Relaxed crystal structures

BaCd3Sn4P8 (P-4), relaxed in r2SCAN:
{"group": "P-4", "cell": {"a": 6.157, "c": 11.587}, "sites": [["Ba", "1a", 0, 0, 0], ["Cd", "1d", 0.5, 0.5, 0.5], ["Cd", "2g", 0, 0.5, 0.2614], ["Sn", "1b", 0, 0, 0.5], ["Sn", "1c", 0.5, 0.5, 0], ["Sn", "2g", 0, 0.5, 0.7406], ["P", "4h", 0.2881, 0.2762, 0.1447], ["P", "4h", 0.2473, 0.7636, 0.3801]]}

BaCa2Cd6P6 (P-31m), relaxed in r2SCAN:
{"group": "P-31m", "cell": {"a": 7.511, "c": 7.243}, "sites": [["Ba", "1a", 0, 0, 0], ["Ca", "2c", "1/3", "2/3", 0], ["Cd", "6k", 0.3325, 0, 0.635], ["P", "6k", 0.3408, 0, 0.2506]]}

BaCa2Cd4Zn2P6 (C2/m), relaxed in r2SCAN:
{"group": "C2/m", "cell": {"a": 7.342, "b": 12.78, "c": 7.195, "beta": 90.36}, "sites": [["Ba", "2a", 0, 0, 0], ["Ca", "4g", 0, 0.3338, 0], ["Zn", "4i", 0.3364, 0, 0.6337], ["Cd", "8j", 0.8335, 0.1655, 0.635], ["P", "4i", 0.3526, 0, 0.2654], ["P", "8j", 0.8192, 0.1626, 0.2562]]}

BaCaMgCd6P6 (P312), relaxed in r2SCAN:
{"group": "P312", "cell": {"a": 7.46, "c": 7.19}, "sites": [["Ba", "1a", 0, 0, 0], ["Ca", "1c", "1/3", "2/3", 0], ["Mg", "1e", "2/3", "1/3", 0], ["Cd", "6l", 0.3309, -0.0007, 0.6346], ["P", "6l", 0.3466, 0.0048, 0.2456]]}

K4BaZn6P6 (P312), relaxed in r2SCAN:
{"group": "P312", "cell": {"a": 7.01, "c": 10.095}, "sites": [["Ba", "1a", 0, 0, 0], ["K", "1c", "1/3", "2/3", 0], ["K", "1b", 0, 0, 0.5], ["K", "1d", "1/3", "2/3", 0.5], ["K", "1f", "2/3", "1/3", 0.5], ["Zn", "6l", 0.344, 0.0066, 0.2473], ["P", "6l", 0.669, -0.0037, 0.249]]}

BaMgCd4P4 (P-3m1), relaxed in r2SCAN:
{"group": "P-3m1", "cell": {"a": 4.306, "c": 14.373}, "sites": [["Ba", "1a", 0, 0, 0], ["Mg", "1b", 0, 0, 0.5], ["Cd", "2d", "1/3", "2/3", 0.3353], ["Cd", "2d", "1/3", "2/3", 0.7985], ["P", "2d", "1/3", "2/3", 0.1433], ["P", "2d", "1/3", "2/3", 0.6027]]}

Na2BaAgCd2P3 (C2221), relaxed in r2SCAN:
{"group": "C222_1", "cell": {"a": 13.296, "b": 7.493, "c": 8.914}, "sites": [["Ba", "4a", 0.3441, 0, 0], ["Na", "4a", 0.0133, 0, 0], ["Na", "4a", 0.6464, 0, 0], ["Ag", "4b", 0, 0.3213, 0.25], ["Cd", "8c", 0.1627, 0.8555, 0.2519], ["P", "4b", 0, 0.6789, 0.25], ["P", "8c", 0.1693, 0.1888, 0.2178]]}

BaCa2MgCd5AsP5 (Cm), relaxed in r2SCAN:
{"group": "Cm", "cell": {"a": 7.529, "b": 13.017, "c": 7.266, "beta": 89.96}, "sites": [["Ba", "2a", 0.997, 0, 0.998], ["Ca", "4b", 0.0035, 0.3308, 0.9968], ["Mg", "2a", 0.3347, 0, 0.6257], ["Cd", "2a", 0.6763, 0, 0.3679], ["Cd", "4b", 0.834, 0.1666, 0.6363], ["Cd", "4b", 0.1621, 0.1697, 0.3659], ["As", "2a", 0.3422, 0, 0.2512], ["P", "2a", 0.6539, 0, 0.7447], ["P", "4b", 0.8297, 0.1705, 0.247], ["P", "4b", 0.1741, 0.1668, 0.7441]]}

BaCa2MgCd5AsP5 (P3m1), relaxed in r2SCAN:
{"group": "P3m1", "cell": {"a": 4.341, "c": 21.685}, "sites": [["Ba", "1a", 0, 0, 0], ["Ca", "1a", 0, 0, 0.3441], ["Ca", "1a", 0, 0, 0.6621], ["Mg", "1c", "2/3", "1/3", 0.4603], ["Cd", "1c", "2/3", "1/3", 0.1387], ["Cd", "1b", "1/3", "2/3", 0.2288], ["Cd", "1b", "1/3", "2/3", 0.5469], ["Cd", "1c", "2/3", "1/3", 0.7776], ["Cd", "1b", "1/3", "2/3", 0.8682], ["As", "1b", "1/3", "2/3", 0.0971], ["P", "1c", "2/3", "1/3", 0.2672], ["P", "1b", "1/3", "2/3", 0.423], ["P", "1c", "2/3", "1/3", 0.5837], ["P", "1b", "1/3", "2/3", 0.7397], ["P", "1c", "2/3", "1/3", 0.9055]]}

BaCa2MgCd5AsP5 (Cm), relaxed in r2SCAN:
{"group": "Cm", "cell": {"a": 22.547, "b": 4.345, "c": 10.442, "beta": 135.98}, "sites": [["Ba", "2a", 0, 0, 0], ["Ca", "2a", 0.3325, 0, 0.0022], ["Ca", "2a", 0.6691, 0, 0.0051], ["Mg", "2a", 0.6561, 0, 0.644], ["Cd", "2a", 0.3224, 0, 0.6367], ["Cd", "2a", 0.9905, 0, 0.6343], ["Cd", "2a", 0.012, 0, 0.3831], ["Cd", "2a", 0.3434, 0, 0.3569], ["Cd", "2a", 0.6812, 0, 0.3728], ["As", "2a", 0.5301, 0, 0.2692], ["P", "2a", 0.199, 0, 0.2547], ["P", "2a", 0.8567, 0, 0.2361], ["P", "2a", 0.1439, 0, 0.7639], ["P", "2a", 0.4707, 0, 0.737], ["P", "2a", 0.7996, 0, 0.7477]]}
